Relaxed structures from a DFT study of N at the Σ3 (112)[1-10] symmetric tilt grain boundary in bcc W

They can include metastable forms and reference structures, such as a clean host or a free molecule. Learned potentials proposed many of the starting structures, and made any amorphous part.

A slab (NW120), relaxed in r2SCAN with the first 18 atoms held:
121
Lattice="8.9633 0 0 4.4816 8.2333 0 0 0 37.33" pbc="T T F"
W 2.239 2.252 17.942
W 6.721 2.252 17.942
W 6.721 4.997 17.942
W 11.203 4.997 17.942
W 6.721 7.741 17.942
W 11.203 7.741 17.942
W 4.48 0.487 19.323
W 8.961 0.487 19.323
W 4.48 3.231 19.323
W 8.962 3.231 19.323
W 4.48 5.976 19.323
W 8.962 5.976 19.323
W 2.239 2.33 20.679
W 6.721 2.33 20.679
W 6.721 5.074 20.679
W 11.203 5.074 20.679
W 6.721 7.819 20.679
W 11.203 7.819 20.679
W 4.488 2.191 6.503
W 8.97 2.191 6.503
W 4.488 4.936 6.503
W 8.97 4.936 6.503
W 4.488 7.68 6.503
W 8.97 7.68 6.503
W 2.246 0.423 7.601
W 6.728 0.423 7.601
W 2.246 3.168 7.601
W 6.728 3.168 7.601
W 6.728 5.912 7.601
W 11.21 5.912 7.601
W 4.486 1.379 8.912
W 8.968 1.379 8.912
W 4.486 4.124 8.912
W 8.968 4.124 8.912
W 4.486 6.868 8.912
W 8.968 6.868 8.912
W 2.244 2.279 10.196
W 6.725 2.279 10.196
W 6.725 5.023 10.196
W 11.207 5.023 10.196
W 6.725 7.768 10.196
W 11.207 7.768 10.196
W 4.484 0.438 11.52
W 8.966 0.438 11.52
W 4.484 3.182 11.52
W 8.966 3.182 11.52
W 4.484 5.927 11.52
W 8.966 5.926 11.52
W 2.242 1.343 12.796
W 6.724 1.343 12.796
W 2.242 4.087 12.796
W 6.724 4.087 12.796
W 6.724 6.832 12.796
W 11.205 6.832 12.796
W 4.482 2.267 14.095
W 8.964 2.267 14.095
W 4.482 5.011 14.095
W 8.964 5.011 14.095
W 4.482 7.755 14.095
W 8.964 7.755 14.095
W 2.241 0.427 15.375
W 6.722 0.427 15.375
W 2.241 3.171 15.376
W 6.722 3.171 15.375
W 6.722 5.916 15.376
W 11.204 5.916 15.376
W 4.481 1.355 16.684
W 8.963 1.355 16.684
W 4.481 4.099 16.684
W 8.963 4.099 16.684
W 4.481 6.844 16.684
W 8.963 6.844 16.684
W 4.481 1.416 21.954
W 8.963 1.416 21.954
W 4.481 4.16 21.952
W 8.963 4.16 21.953
W 4.481 6.905 21.954
W 8.963 6.905 21.954
W 6.72 0.496 23.25
W 6.721 3.24 23.248
W 6.722 5.984 23.246
W 11.203 5.984 23.248
W 2.241 0.495 23.25
W 2.24 3.239 23.25
W 4.482 2.318 24.536
W 8.963 2.317 24.535
W 4.481 5.061 24.538
W 8.963 5.064 24.535
W 4.482 7.808 24.534
W 8.961 7.808 24.539
W 2.243 1.409 25.819
W 6.722 1.414 25.817
W 6.723 4.157 25.81
W 11.203 4.154 25.816
W 6.721 6.902 25.818
W 11.202 6.901 25.816
W 8.964 0.506 27.138
W 4.481 3.241 27.14
W 8.971 3.253 27.132
W 4.474 5.996 27.128
W 8.966 6.001 27.139
W 4.481 0.512 27.151
W 2.242 2.352 28.417
W 6.727 2.353 28.419
W 6.728 5.087 28.4
W 11.197 5.1 28.42
W 6.727 7.813 28.409
W 11.193 7.859 28.421
W 8.981 1.408 29.727
W 8.964 4.14 29.738
W 4.497 4.18 29.703
W 4.455 6.897 29.724
W 8.952 6.875 29.738
W 4.465 1.396 29.856
W 6.747 0.441 30.829
W 2.324 3.199 30.844
W 6.742 3.161 30.828
W 6.704 5.825 30.839
W 11.196 5.947 30.826
W 2.157 0.242 30.897
N 3.256 1.665 31.605

A slab (NW120), relaxed in r2SCAN with the first 18 atoms held:
121
Lattice="8.9633 0 0 4.4816 8.2333 0 0 0 37.33" pbc="T T F"
W 2.239 2.252 17.942
W 6.721 2.252 17.942
W 6.721 4.997 17.942
W 11.203 4.997 17.942
W 6.721 7.741 17.942
W 11.203 7.741 17.942
W 4.48 0.487 19.323
W 8.961 0.487 19.323
W 4.48 3.231 19.323
W 8.962 3.231 19.323
W 4.48 5.976 19.323
W 8.962 5.976 19.323
W 2.239 2.33 20.679
W 6.721 2.33 20.679
W 6.721 5.074 20.679
W 11.203 5.074 20.679
W 6.721 7.819 20.679
W 11.203 7.819 20.679
W 4.486 2.196 6.504
W 8.967 2.196 6.504
W 4.486 4.941 6.504
W 8.967 4.941 6.504
W 4.485 7.685 6.504
W 8.967 7.685 6.504
W 2.244 0.428 7.601
W 6.725 0.428 7.601
W 2.244 3.173 7.601
W 6.725 3.173 7.601
W 6.725 5.917 7.601
W 11.207 5.917 7.601
W 4.483 1.384 8.912
W 8.965 1.384 8.912
W 4.483 4.129 8.912
W 8.965 4.129 8.912
W 4.483 6.873 8.912
W 8.965 6.873 8.912
W 2.241 2.283 10.196
W 6.723 2.283 10.196
W 6.723 5.028 10.196
W 11.204 5.028 10.196
W 6.723 7.772 10.196
W 11.204 7.772 10.196
W 4.482 0.442 11.521
W 8.963 0.442 11.52
W 4.482 3.186 11.52
W 8.963 3.186 11.521
W 4.482 5.931 11.521
W 8.963 5.931 11.521
W 2.24 1.346 12.796
W 6.722 1.346 12.796
W 2.24 4.091 12.796
W 6.722 4.091 12.796
W 6.722 6.835 12.796
W 11.203 6.835 12.796
W 4.481 2.27 14.095
W 8.962 2.27 14.095
W 4.48 5.014 14.095
W 8.962 5.014 14.095
W 4.48 7.758 14.095
W 8.962 7.758 14.095
W 2.24 0.429 15.375
W 6.721 0.429 15.375
W 2.24 3.174 15.376
W 6.721 3.174 15.376
W 6.721 5.918 15.376
W 11.203 5.918 15.376
W 4.481 1.356 16.684
W 8.962 1.356 16.684
W 4.48 4.101 16.684
W 8.962 4.101 16.684
W 4.481 6.846 16.684
W 8.962 6.845 16.684
W 4.481 1.417 21.954
W 8.962 1.416 21.954
W 4.481 4.16 21.953
W 8.963 4.16 21.953
W 4.481 6.906 21.953
W 8.963 6.905 21.954
W 6.723 0.496 23.25
W 2.24 3.24 23.25
W 6.723 3.24 23.248
W 6.721 5.984 23.246
W 11.203 5.985 23.248
W 2.24 0.495 23.25
W 4.481 2.318 24.534
W 8.962 2.318 24.537
W 4.481 5.065 24.535
W 8.963 5.062 24.538
W 4.482 7.809 24.539
W 8.962 7.808 24.533
W 2.239 1.41 25.819
W 6.723 1.415 25.817
W 6.722 4.158 25.81
W 11.205 4.155 25.816
W 6.724 6.903 25.818
W 11.207 6.902 25.817
W 4.481 0.507 27.138
W 8.964 3.242 27.139
W 4.475 3.254 27.132
W 4.481 6.002 27.139
W 8.972 5.998 27.128
W 8.966 0.514 27.151
W 2.243 2.354 28.416
W 6.72 2.354 28.419
W 6.72 5.089 28.401
W 11.213 5.102 28.42
W 6.721 7.816 28.412
W 11.217 7.86 28.42
W 4.468 1.41 29.728
W 4.485 4.142 29.736
W 8.951 4.182 29.703
W 4.497 6.876 29.738
W 8.992 6.899 29.724
W 8.983 1.398 29.855
W 6.703 0.443 30.828
W 2.165 3.199 30.841
W 6.707 3.161 30.828
W 6.745 5.829 30.839
W 11.217 5.948 30.825
W 2.334 0.245 30.9
N 1.222 1.664 31.596
